Relaxed structures: amorphous Ga19Si12Te69

A learned potential made each cell by melting and quenching, and DFT then relaxed it at 0 K.

A cell of the glass, with its volume free (Ga18Si12Te67), relaxed in r2SCAN+rVV10:
97
Lattice="14.9798 0 0 0 14.9798 0 0 0 14.9798" pbc="T T T"
Te 13.397 1.286 0.077
Ga 0.263 7.234 0.383
Si 11.962 9.569 0.51
Te 9.071 6.621 0.601
Te 0.5 12.249 0.904
Te 5.384 4.525 1.094
Te 7.822 10.362 1.244
Te 10.138 13.882 1.334
Si 4.83 6.961 1.39
Ga 14.423 14.514 1.74
Te 1.79 3.264 1.806
Te 8.736 1.203 1.89
Te 2.397 7.554 1.925
Te 13.751 8.704 2.053
Te 4.511 12.954 2.093
Te 10.316 10.041 2.396
Si 2.06 12.827 2.777
Te 6.107 8.045 3.342
Te 12.199 14.361 3.366
Te 5.209 1.741 3.481
Te 12.696 3.099 3.519
Te 1.042 14.865 3.807
Ga 0.216 3.811 3.859
Si 5.356 14.264 4.136
Te 7.839 4.15 4.17
Te 9.863 6.091 4.175
Te 2.735 10.976 4.346
Te 0.212 6.413 4.409
Te 12.565 11.952 4.629
Te 7.61 13.308 4.591
Te 3.86 5.431 4.831
Si 6.264 6.04 4.906
Si 11.659 4.622 5.221
Ga 3.946 2.897 5.528
Si 13.22 6.232 5.903
Te 1.35 2.701 6.033
Te 0.497 10.509 5.994
Te 3.757 14.597 6.053
Te 11.991 8.405 6.276
Ga 11.181 12.484 6.884
Te 7.133 6.931 7.128
Ga 7.36 12.511 7.08
Te 11.146 0.088 7.232
Te 10.377 3.598 7.161
Te 2.485 7.86 7.15
Te 5.987 2.799 7.271
Te 9.288 10.836 7.47
Te 5.278 10.975 7.748
Si 1.322 12.138 7.727
Si 3.565 12.747 7.716
Te 14.894 14.286 7.669
Te 14.004 5.577 8.297
Ga 4.845 7.164 8.255
Te 3.128 5.116 8.538
Te 7.155 14.593 8.678
Ga 12.193 7.671 8.767
Te 12.879 12.262 8.976
Si 11.805 4.339 9.129
Ga 9.64 0.063 9.357
Ga 2.224 8.787 9.544
Te 4.446 2.661 9.627
Te 3.422 14.301 9.807
Te 0.973 11.009 10
Ga 0.831 0.116 10.051
Te 10.562 6.253 10.203
Te 12.048 9.858 10.262
Te 9.543 2.466 10.487
Te 0.666 2.737 10.546
Te 12.37 2.5 10.745
Te 4.546 8.206 10.719
Ga 2.867 6.127 10.966
Te 0.441 7.264 11.027
Te 6.227 13.01 11.161
Ga 2.447 12.602 11.621
Te 10.238 13.66 11.562
Te 8.473 9.304 11.903
Ga 5.379 3.513 12.041
Te 7.213 5.258 12.033
Ga 8.418 11.837 12.25
Te 0.268 13.936 12.358
Te 7.72 0.257 12.68
Ga 13.128 9.644 12.675
Si 1.552 2.678 12.963
Te 3.175 4.706 13.132
Te 4.362 11.807 13.109
Te 0.766 8.998 13.22
Te 2.85 0.5 13.351
Te 11.63 7.781 13.731
Te 5.44 1.662 13.934
Te 12.325 11.668 14.104
Ga 7.753 8.475 14.28
Te 9.11 2.52 14.427
Te 13.884 5.209 14.37
Te 5.126 8.401 14.374
Ga 7.542 4.791 14.594
Te 7.715 12.746 14.679
Si 0.189 3.09 14.877

A cell of the glass, with its volume free (Ga20Si12Te71), relaxed in r2SCAN+rVV10:
103
Lattice="15.2781 0 0 0 15.2781 0 0 0 15.2781" pbc="T T T"
Te 7.665 4.675 0.088
Ga 2.978 13.486 0.135
Te 4.728 2.241 0.228
Si 9.363 10.678 0.273
Te 5.586 13.436 0.259
Te 11.478 2.197 0.422
Te 11.548 5.784 0.478
Ga 8.842 2.287 0.553
Ga 14.949 12.066 1.009
Te 10.871 14.392 1.109
Te 8.172 8.672 1.181
Te 4.232 6.297 1.326
Si 1.959 7.361 1.264
Si 5.638 0.286 1.558
Te 9.021 12.383 2.06
Te 1.261 3.224 2.239
Te 12.395 8.375 2.158
Te 1.806 12.66 2.43
Si 3.646 2.515 2.503
Ga 2.667 10.201 2.521
Te 12.935 11.194 2.521
Te 7.815 1.028 2.577
Te 0.917 8.449 3.281
Te 3.921 0.156 3.402
Te 5.009 9.775 3.564
Ga 11.291 15.157 3.599
Te 9.489 4.304 3.759
Ga 4.705 7.087 3.821
Te 11.702 2.538 4.102
Te 5.374 3.528 4.187
Te 13.676 14.416 4.455
Te 7.096 6.342 4.701
Te 12.524 7.129 4.774
Te 8.526 8.74 5.089
Te 14.487 10.788 5.267
Te 2.741 6.298 5.399
Te 10.759 11.153 5.518
Te 9.725 14.652 5.631
Te 14.962 3.765 5.749
Te 6.813 12.398 5.733
Te 1.923 2.196 5.897
Si 3.696 4.051 6.048
Si 12.498 9.314 5.961
Si 12.809 12.62 5.994
Ga 4.852 10.781 6.063
Si 10.484 1.701 6.236
Te 8.509 3.276 6.366
Te 2.5 11.514 6.986
Te 4.454 0.031 7.462
Te 5.468 8.632 7.557
Ga 8.168 8.702 7.669
Ga 6.5 13.652 7.934
Si 14.624 4.3 8.18
Te 11.91 1.76 8.306
Te 12.111 4.544 8.277
Te 4.623 4.247 8.374
Te 12.652 8.685 8.367
Te 12.776 13.178 8.421
Te 0.572 6.442 8.548
Te 8.699 6.377 8.665
Ga 3.198 13.313 8.737
Te 7.856 1.992 9.158
Ga 11.671 10.932 9.243
Ga 5.153 1.813 9.288
Te 8.923 10.794 9.258
Te 8.515 14.603 9.279
Si 4.707 9.805 9.639
Te 0.269 2.516 9.719
Te 2.215 9.467 9.759
Te 5.303 12.273 10.044
Te 1.116 14.136 10.151
Ga 7.444 6.573 10.879
Si 0.232 6.342 11.049
Te 6.087 4.549 11.649
Te 5.89 8.704 11.608
Te 4.966 0.669 11.676
Si 0.491 4.066 11.694
Ga 8.361 9.801 11.688
Te 13.296 7.272 11.825
Te 12.265 11.072 11.816
Te 12.619 0.157 11.884
Te 10.532 3.989 11.864
Te 2.227 7.622 11.934
Te 0.363 11.971 12.207
Ga 2.694 14.81 12.16
Te 10.787 13.353 12.337
Te 9.508 7.499 12.411
Te 2.63 3.635 12.943
Ga 8.096 3.659 12.947
Te 3.048 12.219 13.031
Ga 10.921 1.687 13.125
Ga 12.405 5.311 13.3
Te 8.334 1.029 13.45
Te 14.153 3.29 13.519
Te 8.21 11.65 13.496
Te 0.123 10.101 14.526
Te 1.542 0.294 14.558
Ga 1.134 4.058 15.037
Ga 9.243 6.801 15.007
Te 11.87 10.402 15.128
Te 0.122 6.424 15.196
Te 2.803 9.383 15.2
Te 14.24 14.363 15.255

A cell of the glass, with its volume free (Ga18Si12Te67), relaxed in r2SCAN+rVV10:
97
Lattice="14.8655 0 0 0 14.8655 0 0 0 14.8655" pbc="T T T"
Si 5.661 0.621 0.09
Te 11.312 9.072 0.177
Te 12.88 14.218 0.167
Ga 6.165 4.173 0.399
Te 4.26 13.379 0.496
Te 4.147 2.536 0.578
Te 9.335 14.149 0.916
Te 0.593 0.026 1.035
Ga 10.611 2.985 1.013
Te 5.674 6.684 1.175
Te 0.295 11.154 1.385
Te 11.993 5.247 1.56
Si 7.374 0.675 1.741
Te 8.06 3.165 1.993
Te 6.806 11.18 2.357
Te 0.304 7.15 2.509
Te 11.306 10.507 2.55
Ga 9.17 12.263 2.75
Te 8.035 7.433 2.768
Te 11.685 1.542 2.868
Te 1.002 3.313 2.933
Si 1.237 9.473 2.991
Te 3.729 9.363 3.241
Ga 13.271 3.55 3.349
Ga 10.388 6.155 3.386
Te 13.371 13.39 3.869
Te 6.369 0.057 3.979
Te 2.585 13.397 4.324
Te 10.55 8.58 4.499
Te 5.456 4.464 4.555
Ga 7.394 6.081 5.027
Ga 3.795 11.197 5.117
Si 0.438 12.559 5.247
Si 1.067 4.277 5.266
Te 0.288 9.973 5.347
Te 9.546 12.503 5.34
Te 8.223 1.511 5.485
Te 6.357 11.252 5.5
Te 9.699 4.914 5.583
Te 13.488 4.51 5.784
Te 2.01 6.566 5.825
Si 11.769 13.536 5.827
Te 11.587 1.11 6.525
Si 3.967 5.078 6.482
Te 2.649 2.915 6.751
Te 6.719 7.875 6.878
Te 14.312 1.067 7.169
Te 2.758 10.113 7.262
Si 14.717 13.449 7.332
Te 4.893 0.069 7.628
Te 11.619 7.003 7.61
Ga 6.225 12.685 7.721
Si 7.281 0.814 7.775
Te 12.583 12.223 7.842
Ga 9.069 7.955 8.278
Te 5.231 6.002 8.522
Te 13.634 8.741 8.57
Te 1.798 13.296 8.838
Te 8.415 13.663 8.77
Te 9.497 10.419 8.924
Te 7.77 2.898 9.083
Te 5.131 10.641 9.07
Te 0.64 4.857 9.416
Si 11.271 5.795 9.914
Te 11.671 3.338 9.952
Si 14.792 7.132 10.115
Te 8.87 6.328 10.275
Te 4.077 3.823 10.732
Te 1.765 8.715 10.712
Te 13.083 0.009 10.943
Ga 0.79 14.303 11.001
Te 4.915 12.366 11.249
Ga 6.425 2.571 11.305
Ga 13.819 4.104 11.32
Te 10.294 9.933 11.581
Te 6.048 8.226 11.688
Te 12.848 6.677 11.828
Te 2.61 0.86 12.233
Te 13.802 10.688 12.251
Ga 3.521 7.651 12.423
Te 1.433 12.152 12.496
Te 9.939 12.475 12.55
Te 6.76 0.366 12.67
Ga 12.504 12.925 12.688
Te 6.989 4.745 12.845
Te 3.002 5.166 12.953
Ga 5.304 10.45 13.026
Ga 12.712 1.399 13.258
Te 10.292 2.312 13.397
Te 14.558 3.143 13.609
Te 9.201 6.135 13.932
Ga 7.172 7.83 14.107
Si 2.162 14.106 14.082
Te 3.355 9.403 14.362
Te 7.554 10.46 14.548
Te 0.355 7.159 14.611
Ga 13.924 9.446 14.71

A cell of the glass, with its volume free (Ga20Si12Te71), relaxed in r2SCAN+rVV10:
103
Lattice="15.2179 0 0 0 15.2179 0 0 0 15.2179" pbc="T T T"
Te 11.523 5.951 0.279
Te 3.701 12.062 0.406
Te 9.079 10.892 0.471
Te 1.044 11.182 0.802
Te 11.831 3.233 0.875
Ga 5.362 4.385 0.972
Te 13.804 14.849 1.047
Te 5.598 1.659 1.203
Si 10.466 12.85 1.359
Te 13.19 9.568 1.478
Te 6.719 8.896 1.607
Te 9.646 15.18 1.699
Si 15.079 12.979 2.222
Te 10.105 6.847 2.463
Te 14.322 6.036 2.643
Te 0.073 2.095 2.819
Te 8.593 3.231 2.766
Te 5.347 13.023 2.819
Si 13.312 3.672 2.893
Te 5.368 6.286 2.864
Si 13.41 11.512 3.022
Ga 12.361 7.867 3.238
Ga 5.615 10.519 3.518
Te 11.179 12.418 3.746
Te 3.158 9.534 3.876
Te 1.393 13.662 4.125
Ga 6.9 4.573 4.243
Te 7.36 14.387 4.475
Te 2.352 5.476 4.642
Te 4.911 2.774 4.736
Ga 15.109 0.494 4.918
Si 9.734 3.381 5
Te 12.274 3.483 5.178
Te 7.621 10.367 5.228
Te 14.556 10.72 5.206
Te 15.052 6.608 5.341
Si 3.202 7.74 5.612
Te 12.581 8.757 5.728
Ga 5.938 0.719 6.083
Te 8.566 5.328 6.097
Te 13.014 14.919 6.239
Te 9.674 1.23 6.349
Ga 3.183 3.68 6.505
Ga 7.363 12.74 6.527
Te 5.42 7.052 6.674
Te 1.297 1.811 6.909
Te 3.868 14.692 6.97
Ga 14.006 12.663 7.12
Ga 6.176 9.51 7.224
Te 1.633 8.009 7.616
Te 9.718 12.779 7.66
Te 4.066 10.808 7.876
Te 7.497 1.557 7.983
Si 5.394 12.941 7.959
Te 14.893 3.706 8.128
Te 1.096 12.878 8.343
Ga 3.639 6.683 8.711
Te 3.936 4.149 8.962
Te 10.412 8.138 9.027
Te 12.779 11.323 9.066
Te 7.879 9.639 9.206
Te 10.901 2.843 9.467
Te 13.151 6.796 9.56
Te 9.043 14.038 10.014
Te 13.457 15.182 9.952
Si 15.003 11.712 10.117
Ga 15.04 2.239 10.265
Te 5.881 13.581 10.388
Te 2.196 1.259 10.492
Te 7.587 5.137 10.544
Ga 6.889 7.684 10.622
Ga 11.995 4.811 10.795
Te 4.317 8.119 10.807
Si 11.943 1.544 11.351
Te 0.801 9.821 11.378
Te 3.335 12.628 11.453
Te 1.664 5.41 11.593
Ga 10.237 8.32 11.614
Ga 14.008 8.151 11.748
Te 10.012 11.984 11.718
Te 14.657 13.656 12.034
Si 1.923 14.617 12.095
Te 5.34 2.246 12.26
Te 13.611 3.264 12.338
Te 9.893 5.649 12.31
Ga 5.796 4.787 12.675
Si 3.84 6.319 12.669
Te 6.189 10.573 12.797
Te 7.895 8.359 13.007
Te 10.709 0.334 13.111
Te 12.062 9.186 13.152
Te 15.031 6.403 13.416
Ga 8.181 12.219 13.586
Te 9.069 2.611 13.809
Te 6.545 14.156 13.873
Si 4.009 1.979 14.359
Te 2.102 0.276 14.477
Te 3.131 7.856 14.582
Te 7.375 5.126 14.755
Ga 4.884 9.747 15.019
Te 12.467 12.714 15.015
Te 3.003 4.18 15.105
Ga 7.836 0.736 15.176

A cell of the glass, with its volume free (Ga18Si12Te67), relaxed in r2SCAN+rVV10:
97
Lattice="15.0365 0 0 0 15.0365 0 0 0 15.0365" pbc="T T T"
Te 4.894 6.512 0.084
Te 6.146 10.558 0.084
Te 14.33 3.75 1.024
Te 9.985 2.528 1.149
Te 9.594 5.257 1.41
Te 14.034 8.142 1.351
Te 9.715 8.754 1.369
Ga 1.789 3.399 1.496
Te 8.5 13.032 1.597
Te 13.347 0.563 1.863
Te 5.992 3.169 2.203
Te 1.145 12.341 2.432
Te 2.559 5.833 2.47
Si 9.702 11.035 2.542
Te 12.196 11.36 2.454
Ga 0.629 14.824 2.865
Si 7.782 4.734 3.079
Te 2.501 1.545 3.151
Ga 12.459 13.713 3.419
Te 6.628 6.888 3.604
Te 3.989 12.816 3.553
Ga 10.426 2.271 3.746
Ga 4.81 4.981 3.705
Te 3.323 9.166 4.138
Te 13.063 2.746 4.41
Te 6.62 13.666 4.573
Te 0.823 5.225 4.66
Te 8.444 10.78 4.73
Te 10.399 14.799 4.765
Te 13.616 8.794 4.929
Te 8.815 3.723 5.172
Te 14.432 14.059 5.301
Te 9.992 8.481 5.389
Si 1.023 9.088 5.495
Ga 3.596 11.368 5.722
Si 12.562 0.652 5.865
Te 5.396 1.71 5.887
Te 4.462 4.37 6.234
Si 1.65 6.984 6.25
Te 4.135 7.387 6.321
Te 12.463 4.611 6.67
Te 12.19 12.008 6.819
Te 1.286 11.098 6.924
Ga 13.322 7.262 7.015
Si 5.954 13.495 6.999
Te 3.746 14.79 7.106
Te 5.537 11.099 7.488
Si 9.848 8.977 7.853
Te 1.34 2.596 8.083
Te 12.182 0.962 8.331
Ga 6.496 1.696 8.334
Te 9.868 11.488 8.3
Te 7.609 7.937 8.431
Te 7.781 14.491 8.433
Ga 14.375 4.159 8.503
Te 0.503 6.711 8.477
Si 13.05 13.581 8.656
Te 7.485 4.048 8.907
Te 11.807 7.919 9.023
Te 0.462 13.931 9.309
Te 10.349 4.275 9.866
Ga 2.637 3.002 10.287
Te 4.745 1.38 10.395
Te 0.794 10.106 10.669
Te 13.155 4.543 10.813
Te 12.29 12.421 10.764
Te 4.167 5.342 10.893
Ga 7.208 8.778 10.851
Te 7.722 11.353 11.024
Ga 6.17 3.537 11.11
Si 14.776 12.336 11.132
Te 4.423 8.957 11.324
Te 10.487 0.539 11.361
Te 4.012 11.825 11.708
Si 9.835 2.924 11.953
Te 1.171 2.392 12.365
Te 8.044 7.241 12.723
Te 0.831 6.351 12.775
Te 9.743 10.989 12.862
Ga 0.444 8.981 12.984
Te 7.686 3.335 13.2
Te 7.198 14.462 13.153
Ga 3.283 5.476 13.396
Te 11.851 3.373 13.542
Te 0.105 13.08 13.509
Si 5.63 12.609 13.629
Te 11.874 6.162 13.72
Si 2.379 12.078 13.784
Te 11.377 14.821 13.869
Ga 4.469 8.811 14.006
Te 13.112 9.286 14.061
Te 3.179 2.943 14.204
Ga 9.305 13.293 14.192
Ga 8.344 9.247 14.286
Ga 14.256 6.029 14.908
Te 2.158 9.8 14.913
Te 3.793 13.803 14.897

A cell of the glass, with its volume free (Ga20Si12Te71), relaxed in r2SCAN+rVV10:
103
Lattice="15.241 0 0 0 15.241 0 0 0 15.241" pbc="T T T"
Te 13.942 9.093 0.162
Si 3.658 2.938 0.342
Te 10.013 2.52 0.899
Te 13.891 0.45 0.978
Te 4.47 13.261 0.995
Te 9.452 15.073 1.046
Ga 9.273 6.266 1.1
Te 9.573 8.947 1.146
Ga 3.219 10.84 1.105
Te 3.826 6.452 1.171
Te 11.842 5.556 1.352
Ga 14.505 11.32 1.459
Ga 12.063 8.197 1.747
Ga 7.671 3.166 2.018
Te 14.245 2.755 2.478
Te 5.028 9.52 2.613
Te 3.134 2.703 2.792
Te 7.576 5.6 2.85
Te 1.42 11.489 2.939
Te 12.434 12.071 2.852
Si 2.776 5.184 3.09
Si 13.217 14.414 3.086
Ga 5.756 12.058 3.178
Te 0.826 8.624 3.253
Te 8.363 12.194 3.321
Te 0.238 5.749 3.536
Te 7.204 1.459 3.955
Te 12.6 8.425 4.327
Te 11.311 0.284 4.372
Ga 3.224 8.499 4.365
Te 0.102 14.44 4.468
Si 14.878 1.62 4.682
Te 3.905 6.086 5.123
Te 4.355 13.073 5.096
Te 9.953 8.64 5.199
Te 12.298 4.248 5.612
Si 12.832 1.725 5.749
Te 8.539 13.307 5.833
Ga 15.027 4.813 6.005
Te 1.339 2.723 6.075
Si 7.159 2.672 6.167
Te 7.744 5.185 6.43
Te 2.776 10.037 6.528
Te 6.675 9.846 6.78
Ga 6.212 12.535 6.825
Te 11.443 12.176 6.881
Te 4.851 2.483 7.09
Te 9.01 1.447 7.415
Te 1.021 8.025 7.394
Si 10.634 9.76 7.361
Te 14.299 12.028 7.491
Te 2.102 14.128 7.685
Si 12.616 3.933 8.174
Ga 4.612 8.993 8.166
Ga 4.316 0.196 8.305
Te 12.93 1.426 8.279
Ga 14.544 9.596 8.503
Te 14.695 5.333 8.614
Te 12.281 8.319 8.568
Ga 8.564 9.709 8.609
Si 6.67 5.634 8.699
Te 4.285 6.396 8.698
Te 6.116 13.717 9.128
Si 9.083 2.904 9.468
Te 10.75 4.818 9.611
Te 11.091 13.009 9.853
Te 8.043 7.425 9.957
Ga 13.679 12.581 10.064
Te 2.84 1.581 10.191
Ga 1.691 14.415 10.215
Te 6.903 3.747 10.405
Te 4.066 9.874 10.553
Te 8.095 11.099 10.857
Te 14.679 10.32 11.165
Te 14.593 14.708 11.227
Te 10.074 1.464 11.3
Ga 6.379 9.084 11.426
Te 1.639 7.036 11.459
Te 14.375 3.3 11.616
Te 10.286 9.655 11.997
Te 2.977 12.98 11.994
Te 7.794 0.159 12.289
Te 3.501 5.239 12.392
Te 12.665 7.071 12.357
Te 4.433 1.676 12.458
Ga 14.911 5.768 12.608
Te 11.505 13.869 12.737
Ga 1.192 11.36 12.956
Te 12.403 2.821 13.452
Te 8.963 5.634 13.74
Ga 8.929 8.307 13.84
Te 5.797 12.852 13.805
Ga 11.593 5.349 13.924
Te 6.35 8.633 13.947
Te 12.334 11.28 13.938
Si 9.283 14.194 13.946
Te 2.443 1.078 14.27
Te 2.45 9.509 14.282
Te 14.726 12.808 14.518
Te 8.305 11.957 14.579
Si 2.689 4.933 14.767
Te 6.125 2.76 15.086
Te 0.248 5.224 15.087
